Relaxed crystal structures

Cu5Sn2Te7 (C2), relaxed in r2SCAN+rVV10:
{"group": "C2", "cell": {"a": 13.513, "b": 6.038, "c": 9.556, "beta": 98.1}, "sites": [["Cu", "2a", 0, 0, 0], ["Cu", "4c", 0.1458, 0.0046, 0.4256], ["Cu", "4c", 0.2145, 0.5006, 0.1418], ["Sn", "4c", 0.074, 0.4894, 0.7233], ["Te", "2b", 0, 0.7851, 0.5], ["Te", "4c", 0.0831, 0.2319, 0.2074], ["Te", "4c", 0.1482, 0.7695, 0.9451], ["Te", "4c", 0.225, 0.2292, 0.6378]]}

CuGaTe2 (I-42d), relaxed in PBEsol:
{"group": "I-42d", "cell": {"a": 5.984, "c": 11.953}, "sites": [["Cu", "4a", 0, 0, 0], ["Ga", "4b", 0, 0, 0.5], ["Te", "8d", 0.2354, 0.25, 0.125]]}

Cu3PTe4 (I-42m), relaxed in r2SCAN+rVV10:
{"group": "I-42m", "cell": {"a": 5.9, "c": 11.588}, "sites": [["P", "2a", 0, 0, 0], ["Cu", "2b", 0, 0, 0.5], ["Cu", "4d", 0, 0.5, 0.25], ["Te", "8i", 0.2497, 0.2497, 0.1285]]}

CuGaTe2 (Pna21), relaxed in r2SCAN+rVV10:
{"group": "Pna2_1", "cell": {"a": 7.301, "b": 8.451, "c": 6.975}, "sites": [["Ga", "4a", 0.0797, 0.1261, 0], ["Cu", "4a", 0.0871, 0.6251, 0.0028], ["Te", "4a", 0.0841, 0.1317, 0.379], ["Te", "4a", 0.0818, 0.6176, 0.369]]}

CuAlTe2 (P-4m2), relaxed in r2SCAN+rVV10:
{"group": "P-4m2", "cell": {"a": 4.228, "c": 6.042}, "sites": [["Cu", "1a", 0, 0, 0], ["Al", "1c", 0.5, 0.5, 0.5], ["Te", "2g", 0, 0.5, 0.2382]]}
